Relaxed structures from a DFT study of atomic H adsorbed on Al/Ni-terminated NiAl(110) precovered with 10.7 O per nm²

They can include metastable forms and reference structures, such as a clean host or a free molecule. Learned potentials proposed many of the starting structures, and made any amorphous part.

A slab (Al32HNi32O10), relaxed in rev-vdW-DF2 with the first 32 atoms held:
75
Lattice="9.9787 0 0 -3.3262 9.408 0 0 0 20" pbc="T T F"
Ni 0 0 6
Al 2.495 0 6
Ni 4.989 0 6
Al 7.484 0 6
Al -0.832 2.352 6
Ni 1.663 2.352 6
Al 4.158 2.352 6
Ni 6.652 2.352 6
Ni -1.663 4.704 6
Al 0.832 4.704 6
Ni 3.326 4.704 6
Al 5.821 4.704 6
Al -2.495 7.056 6
Ni 0 7.056 6
Al 2.495 7.056 6
Ni 4.989 7.056 6
Al 0.832 1.176 8.037
Ni 3.326 1.176 8.037
Al 5.821 1.176 8.037
Ni 8.316 1.176 8.037
Ni 0 3.528 8.037
Al 2.495 3.528 8.037
Ni 4.989 3.528 8.037
Al 7.484 3.528 8.037
Al -0.832 5.88 8.037
Ni 1.663 5.88 8.037
Al 4.158 5.88 8.037
Ni 6.653 5.88 8.037
Ni -1.663 8.232 8.037
Al 0.832 8.232 8.037
Ni 3.326 8.232 8.037
Al 5.821 8.232 8.037
Al 0.849 4.728 9.927
Al 2.49 0.004 10.015
Al 5.827 4.702 10.015
Al 2.494 7.055 10.003
Al 4.13 9.37 9.952
Ni 0.031 0.003 10.113
Ni 4.948 0.025 10.105
Ni 1.668 2.331 10.132
Al -0.827 2.359 10.108
Al 4.157 2.355 10.07
Ni 6.645 2.383 10.113
Ni 3.36 4.685 10.106
Ni 8.295 4.702 10.132
Ni 5.027 7.026 10.105
Al -2.492 7.057 10.068
Ni -0.03 7.081 10.107
Ni 8.139 0.927 11.833
Ni 1.634 5.838 11.817
Ni 3.325 8.232 11.834
Ni 3.303 1.122 11.9
Ni 5.014 3.587 11.903
Ni 0.196 3.804 11.861
Ni 6.611 5.843 11.9
Ni -1.617 8.272 11.904
Al 5.813 1.133 12.428
Al 2.541 3.545 12.429
Al -0.83 5.928 12.431
Al 5.781 8.212 12.428
Al 0.584 1.348 12.782
Al 7.728 3.352 12.783
H 0.894 4.791 12.949
O 2.12 2.032 13.242
O 9.137 2.338 13.161
O 6.187 2.67 13.227
O 7.862 5.028 13.243
Al 3.876 6.103 13.247
Al 1.135 8.041 13.248
O -2.872 9.075 13.228
O 4.508 0.36 13.332
O 3.789 4.38 13.348
O 5.489 6.723 13.332
O -0.46 7.385 13.349
O 2.57 7.164 13.739

A slab (Al32HNi32O10), relaxed in rev-vdW-DF2 with the first 32 atoms held:
75
Lattice="9.9787 0 0 -3.3262 9.408 0 0 0 20" pbc="T T F"
Ni 0 0 6
Al 2.495 0 6
Ni 4.989 0 6
Al 7.484 0 6
Al -0.832 2.352 6
Ni 1.663 2.352 6
Al 4.158 2.352 6
Ni 6.652 2.352 6
Ni -1.663 4.704 6
Al 0.832 4.704 6
Ni 3.326 4.704 6
Al 5.821 4.704 6
Al -2.495 7.056 6
Ni 0 7.056 6
Al 2.495 7.056 6
Ni 4.989 7.056 6
Al 0.832 1.176 8.037
Ni 3.326 1.176 8.037
Al 5.821 1.176 8.037
Ni 8.316 1.176 8.037
Ni 0 3.528 8.037
Al 2.495 3.528 8.037
Ni 4.989 3.528 8.037
Al 7.484 3.528 8.037
Al -0.832 5.88 8.037
Ni 1.663 5.88 8.037
Al 4.158 5.88 8.037
Ni 6.653 5.88 8.037
Ni -1.663 8.232 8.037
Al 0.832 8.232 8.037
Ni 3.326 8.232 8.037
Al 5.821 8.232 8.037
Al 9.11 2.299 9.93
Al 2.523 7.096 9.922
Al 2.471 0.02 10.049
Al 4.133 2.369 10.04
Al 5.847 4.689 10.049
Al -2.471 7.039 10.041
Al 4.153 9.402 9.995
Ni 4.937 0.027 10.101
Ni 1.674 2.386 10.13
Ni 6.594 2.354 10.115
Ni -1.636 4.726 10.13
Al 0.843 4.721 10.123
Ni 3.342 4.706 10.148
Ni 5.032 7.016 10.102
Ni -0.004 7.072 10.148
Ni -3.306 9.354 10.115
Ni 8.273 1.117 11.838
Ni -0.201 3.245 11.818
Ni 3.21 1.271 11.908
Ni 5.008 3.507 11.906
Ni 6.779 5.803 11.908
Ni 1.912 6.235 11.887
Ni -1.69 8.244 11.906
Ni 3.339 8.252 11.866
Al 4.205 5.901 12.441
Al 0.834 8.285 12.441
Al 5.88 1.145 12.451
Al 5.771 8.278 12.453
Al 2.286 3.682 12.658
Al -0.619 5.736 12.658
O 0.849 4.731 12.936
H 2.61 7.22 13.014
O 4.453 0.422 13.208
Al 0.544 1.315 13.249
Al 7.709 3.304 13.248
O 3.785 4.389 13.232
O 5.564 6.691 13.208
O -0.451 7.385 13.232
O 2.071 2.1 13.397
O 6.125 2.645 13.365
O 7.94 5.006 13.396
O -2.875 9.01 13.366
O 9.062 2.233 13.632

A slab (Al32HNi32O10), relaxed in rev-vdW-DF2 with the first 32 atoms held:
75
Lattice="9.9787 0 0 -3.3262 9.408 0 0 0 20" pbc="T T F"
Ni 0 0 6
Al 2.495 0 6
Ni 4.989 0 6
Al 7.484 0 6
Al -0.832 2.352 6
Ni 1.663 2.352 6
Al 4.158 2.352 6
Ni 6.652 2.352 6
Ni -1.663 4.704 6
Al 0.832 4.704 6
Ni 3.326 4.704 6
Al 5.821 4.704 6
Al -2.495 7.056 6
Ni 0 7.056 6
Al 2.495 7.056 6
Ni 4.989 7.056 6
Al 0.832 1.176 8.037
Ni 3.326 1.176 8.037
Al 5.821 1.176 8.037
Ni 8.316 1.176 8.037
Ni 0 3.528 8.037
Al 2.495 3.528 8.037
Ni 4.989 3.528 8.037
Al 7.484 3.528 8.037
Al -0.832 5.88 8.037
Ni 1.663 5.88 8.037
Al 4.158 5.88 8.037
Ni 6.653 5.88 8.037
Ni -1.663 8.232 8.037
Al 0.832 8.232 8.037
Ni 3.326 8.232 8.037
Al 5.821 8.232 8.037
Al 0.816 4.681 9.926
Al 7.511 0.039 9.953
Al -0.831 2.352 10.004
Al 5.815 4.707 10.015
Al -0.827 9.403 10.015
Ni 1.692 2.326 10.106
Al 4.154 2.351 10.069
Ni 6.614 2.383 10.104
Ni 3.347 4.705 10.131
Ni 8.282 4.723 10.107
Al 2.491 7.05 10.109
Ni 4.998 7.027 10.114
Al -2.494 7.052 10.068
Ni -0.006 7.075 10.131
Ni -3.285 9.382 10.104
Ni 1.633 9.407 10.114
Ni 8.317 1.178 11.836
Ni 0.034 3.575 11.816
Ni 3.5 8.477 11.832
Ni 3.279 1.133 11.903
Ni 5.03 3.568 11.899
Ni 1.471 5.607 11.86
Ni 6.629 5.823 11.903
Ni -1.64 8.282 11.899
Al 5.857 1.194 12.424
Al 2.493 3.479 12.43
Al -0.876 5.862 12.431
Al 5.824 8.273 12.425
Al 3.91 6.057 12.796
Al 1.081 8.057 12.795
H 0.771 4.618 12.947
O 4.533 0.333 13.23
Al 0.528 1.364 13.241
Al 7.763 3.305 13.241
O 3.778 4.379 13.245
O 5.455 6.737 13.23
O 2.506 7.072 13.178
O -0.457 7.374 13.245
O 2.123 2.021 13.348
O 6.151 2.683 13.327
O 7.851 5.027 13.349
O -2.847 9.045 13.327
O 9.061 2.231 13.727

A slab (Al32Ni32O10), relaxed in rev-vdW-DF2 with the first 32 atoms held:
74
Lattice="9.9787 0 0 -3.3262 9.408 0 0 0 20" pbc="T T F"
Ni 0 0 6
Al 2.495 0 6
Ni 4.989 0 6
Al 7.484 0 6
Al -0.832 2.352 6
Ni 1.663 2.352 6
Al 4.158 2.352 6
Ni 6.652 2.352 6
Ni -1.663 4.704 6
Al 0.832 4.704 6
Ni 3.326 4.704 6
Al 5.821 4.704 6
Al -2.495 7.056 6
Ni 0 7.056 6
Al 2.495 7.056 6
Ni 4.989 7.056 6
Al 0.832 1.176 8.037
Ni 3.326 1.176 8.037
Al 5.821 1.176 8.037
Ni 8.316 1.176 8.037
Ni 0 3.528 8.037
Al 2.495 3.528 8.037
Ni 4.989 3.528 8.037
Al 7.484 3.528 8.037
Al -0.832 5.88 8.037
Ni 1.663 5.88 8.037
Al 4.158 5.88 8.037
Ni 6.653 5.88 8.037
Ni -1.663 8.232 8.037
Al 0.832 8.232 8.037
Ni 3.326 8.232 8.037
Al 5.821 8.232 8.037
Al 2.495 -0.001 10.023
Al 7.484 0.001 9.971
Al -0.832 2.352 10.023
Al 0.832 4.703 9.971
Al 5.821 4.705 10.023
Al 2.495 7.056 10.026
Ni 4.954 0.014 10.104
Ni 1.687 2.323 10.105
Al 4.158 2.352 10.066
Ni 6.628 2.381 10.105
Ni 3.362 4.69 10.104
Ni 8.28 4.717 10.106
Ni 5.015 7.028 10.104
Al -2.495 7.056 10.064
Ni -0.025 7.084 10.104
Ni -3.291 9.395 10.105
Ni 8.259 1.096 11.815
Ni 0.057 3.608 11.815
Ni 1.604 5.795 11.815
Ni 3.386 8.316 11.815
Ni 3.299 1.138 11.904
Ni 5.017 3.566 11.904
Ni 6.627 5.843 11.904
Ni -1.637 8.268 11.904
Al 5.851 1.156 12.411
Al 2.465 3.548 12.412
Al -0.802 5.858 12.413
Al 5.791 8.254 12.412
Al 0.557 1.37 13.081
Al 7.759 3.334 13.082
Al 3.881 6.076 13.082
Al 1.109 8.036 13.082
O 4.537 0.345 13.286
O 2.14 2.04 13.29
O 6.176 2.664 13.289
O 3.779 4.359 13.286
O 7.862 5.05 13.291
O 5.465 6.745 13.287
O -0.476 7.368 13.286
O -2.873 9.062 13.29
O 9.146 2.351 13.538
O 2.495 7.056 13.545
